Relaxed structures from a DFT study of NH2 adsorbed on bare NiAl(110)

They can include metastable forms and reference structures, such as a clean host or a free molecule. Learned potentials proposed many of the starting structures, and made any amorphous part.

A slab (Al32H2NNi32), relaxed in r2SCAN+rVV10 with the first 32 atoms held:
67
Lattice="11.4299 0 0 -5.7149 8.0822 0 0 0 23" pbc="T T F"
Al 1.429 0 5
Al 4.286 0 5
Al 7.144 0 5
Al 10.001 0 5
Ni 0 2.021 5
Ni 2.857 2.021 5
Ni 5.715 2.021 5
Ni 8.572 2.021 5
Al -1.429 4.041 5
Al 1.429 4.041 5
Al 4.286 4.041 5
Al 7.144 4.041 5
Ni -2.857 6.062 5
Ni 0 6.062 5
Ni 2.857 6.062 5
Ni 5.715 6.062 5
Ni 0 0 7.021
Ni 2.857 0 7.021
Ni 5.715 0 7.021
Ni 8.572 0 7.021
Al -1.429 2.021 7.021
Al 1.429 2.021 7.021
Al 4.286 2.021 7.021
Al 7.144 2.021 7.021
Ni -2.857 4.041 7.021
Ni 0 4.041 7.021
Ni 2.857 4.041 7.021
Ni 5.715 4.041 7.021
Al -4.286 6.062 7.021
Al -1.429 6.062 7.021
Al 1.429 6.062 7.021
Al 4.286 6.062 7.021
Al 1.439 0.011 9.041
Al 4.29 0.01 9.031
Al 7.135 0.014 9.031
Ni -0.004 2.01 9.015
Ni 2.857 2.029 9.008
Ni 8.584 2.028 9.002
Al -1.4 4.042 8.998
Al 1.423 4.037 9.031
Ni -0.005 6.072 9.01
Ni 2.826 6.06 8.989
Al 4.273 8.08 9.018
Ni 5.708 2.056 9.055
Al 4.298 4.055 9.076
Al 7.135 4.05 9.067
Ni -2.865 6.053 9.058
Ni 5.746 6.076 9.067
Ni 2.882 0.017 10.944
Ni 5.708 0.01 10.946
Ni 8.558 0.002 10.933
Ni -2.73 4.009 10.872
Ni 0.002 4.037 10.941
Ni 2.806 4.043 10.942
Ni 5.69 8.075 10.914
Al 4.208 6.08 11.039
Al 1.42 2.007 11.141
Al 4.27 2.033 11.14
Al 7.175 1.991 11.099
Ni 5.74 4.005 11.077
Al -1.409 6.069 11.144
Al 1.412 6.071 11.143
Al 10.012 1.997 11.152
Al -4.254 6.134 11.243
N 6.515 5.027 12.645
H 7.175 4.471 13.178
H 5.836 5.404 13.299

A slab (Al32H2NNi32), relaxed in rev-vdW-DF2 with the first 32 atoms held:
67
Lattice="11.5225 0 0 -5.7612 8.1476 0 0 0 23.1863" pbc="T T F"
Al 1.441 0 5.04
Al 4.321 0 5.04
Al 7.202 0 5.04
Al 10.082 0 5.04
Ni 0 2.037 5.04
Ni 2.88 2.037 5.04
Ni 5.761 2.037 5.04
Ni 8.641 2.037 5.04
Al -1.441 4.074 5.04
Al 1.441 4.074 5.04
Al 4.321 4.074 5.04
Al 7.202 4.074 5.04
Ni -2.88 6.111 5.04
Ni 0 6.111 5.04
Ni 2.88 6.111 5.04
Ni 5.761 6.111 5.04
Ni 0 0 7.078
Ni 2.88 0 7.078
Ni 5.761 0 7.078
Ni 8.641 0 7.078
Al -1.441 2.037 7.078
Al 1.441 2.037 7.078
Al 4.321 2.037 7.078
Al 7.202 2.037 7.078
Ni -2.88 4.074 7.078
Ni 0 4.074 7.078
Ni 2.88 4.074 7.078
Ni 5.761 4.074 7.078
Al -4.321 6.111 7.078
Al -1.441 6.111 7.078
Al 1.441 6.111 7.078
Al 4.321 6.111 7.078
Ni -0.033 2.035 9.054
Ni 2.91 2.023 9.143
Ni 8.637 2.026 9.079
Ni 5.756 2.051 9.133
Al -1.444 4.078 9.105
Al 1.447 4.059 9.147
Al 7.238 4.074 9.067
Ni -2.877 6.124 9.084
Ni 0.001 6.106 9.085
Ni 2.871 6.071 9.131
Ni 5.765 6.1 9.067
Al -4.336 8.146 9.094
Al -1.427 8.14 9.112
Al 1.445 8.138 9.106
Al 4.307 8.131 9.107
Al 4.305 4.061 9.155
Ni 2.861 0.005 11.003
Ni -2.873 4.079 11.035
Ni -0.056 4.064 11.038
Ni 5.905 4.116 10.958
Ni 0.025 8.132 11.037
Ni 2.874 8.135 11.04
Ni 5.74 8.14 11.028
Al 1.359 2.011 11.129
Al 7.22 2.028 11.246
Al 10.059 2.026 11.242
Ni 2.865 4.106 11.176
Al -4.304 6.137 11.246
Al -1.442 6.125 11.248
Al 1.417 6.101 11.247
Al 4.345 6.129 11.199
Al 4.358 1.961 11.341
N 3.673 3.073 12.744
H 4.333 3.648 13.276
H 3.006 2.674 13.412

A slab (Al32H2NNi32), relaxed in vdW-DF2 with the first 32 atoms held:
67
Lattice="11.7522 0 0 -5.8761 8.3101 0 0 0 23.6486" pbc="T T F"
Al 1.469 0 5.141
Al 4.407 0 5.141
Al 7.346 0 5.141
Al 10.283 0 5.141
Ni 0 2.078 5.141
Ni 2.938 2.078 5.141
Ni 5.876 2.078 5.141
Ni 8.814 2.078 5.141
Al -1.469 4.155 5.141
Al 1.469 4.155 5.141
Al 4.407 4.155 5.141
Al 7.346 4.155 5.141
Ni -2.938 6.233 5.141
Ni 0 6.233 5.141
Ni 2.938 6.233 5.141
Ni 5.876 6.233 5.141
Ni 0 0 7.219
Ni 2.938 0 7.219
Ni 5.876 0 7.219
Ni 8.814 0 7.219
Al -1.469 2.078 7.219
Al 1.469 2.078 7.219
Al 4.407 2.078 7.219
Al 7.346 2.078 7.219
Ni -2.938 4.155 7.219
Ni 0 4.155 7.219
Ni 2.938 4.155 7.219
Ni 5.876 4.155 7.219
Al -4.407 6.233 7.219
Al -1.469 6.233 7.219
Al 1.469 6.233 7.219
Al 4.407 6.233 7.219
Ni -0.034 2.073 9.219
Ni 8.809 2.064 9.247
Al 7.393 4.155 9.247
Ni 5.878 6.221 9.234
Ni 2.97 2.066 9.332
Ni 5.867 2.094 9.312
Al 1.474 4.139 9.344
Al -1.469 4.159 9.295
Ni -2.932 6.248 9.252
Ni 0.002 6.229 9.253
Ni 2.925 6.191 9.3
Al -4.425 8.307 9.284
Al -1.454 8.301 9.3
Al 1.473 8.301 9.296
Al 4.391 8.291 9.296
Al 4.388 4.141 9.365
Ni 2.919 0.003 11.235
Ni 6.059 4.211 11.179
Al 1.366 2.041 11.35
Ni -0.066 4.139 11.28
Ni -2.916 4.158 11.272
Ni 0.027 8.287 11.274
Ni 2.93 8.296 11.275
Ni 5.846 8.293 11.264
Ni 2.884 4.2 11.424
Al 4.428 6.242 11.421
Al 7.367 2.068 11.477
Al 10.255 2.06 11.479
Al -1.471 6.245 11.481
Al 1.44 6.222 11.485
Al -4.38 6.264 11.483
Al 4.459 1.977 11.59
N 3.789 3.083 13.007
H 4.446 3.651 13.538
H 3.135 2.677 13.674

A slab (Al32H2NNi32), relaxed in RPBE with the first 32 atoms held:
67
Lattice="11.6665 0 0 -5.8332 8.2494 0 0 0 23.4761" pbc="T T F"
Al 1.459 0 5.104
Al 4.375 0 5.104
Al 7.292 0 5.104
Al 10.208 0 5.104
Ni 0 2.063 5.104
Ni 2.916 2.063 5.104
Ni 5.833 2.063 5.104
Ni 8.749 2.063 5.104
Al -1.459 4.125 5.104
Al 1.459 4.125 5.104
Al 4.375 4.125 5.104
Al 7.292 4.125 5.104
Ni -2.916 6.188 5.104
Ni 0 6.188 5.104
Ni 2.916 6.188 5.104
Ni 5.833 6.188 5.104
Ni 0 0 7.166
Ni 2.916 0 7.166
Ni 5.833 0 7.166
Ni 8.749 0 7.166
Al -1.459 2.063 7.166
Al 1.459 2.063 7.166
Al 4.375 2.063 7.166
Al 7.292 2.063 7.166
Ni -2.916 4.125 7.166
Ni 0 4.125 7.166
Ni 2.916 4.125 7.166
Ni 5.833 4.125 7.166
Al -4.375 6.188 7.166
Al -1.459 6.188 7.166
Al 1.459 6.188 7.166
Al 4.375 6.188 7.166
Al 1.442 -0.001 9.212
Ni -0.034 2.061 9.164
Ni 5.826 2.077 9.246
Ni 8.746 2.05 9.188
Al -1.462 4.128 9.224
Al 7.33 4.125 9.184
Ni 2.906 6.148 9.238
Ni -2.912 6.201 9.193
Ni 0.001 6.181 9.195
Ni 5.837 6.176 9.178
Al -1.444 8.242 9.23
Al 1.462 8.24 9.225
Al 4.361 8.232 9.226
Ni 2.947 2.048 9.258
Al 1.465 4.109 9.269
Al 4.358 4.113 9.274
Ni 2.898 0.006 11.15
Ni 5.981 4.169 11.101
Ni -2.909 4.13 11.185
Ni -0.061 4.115 11.19
Ni 0.022 8.237 11.187
Ni 2.91 8.234 11.19
Ni 5.812 8.241 11.179
Al 1.374 2.036 11.253
Ni 2.903 4.149 11.336
Al 4.399 6.201 11.32
Al 10.184 2.049 11.361
Al 7.313 2.053 11.366
Al -4.356 6.215 11.364
Al -1.461 6.202 11.367
Al 1.435 6.175 11.365
Al 4.41 1.998 11.478
N 3.722 3.086 12.919
H 4.372 3.655 13.463
H 3.053 2.673 13.572
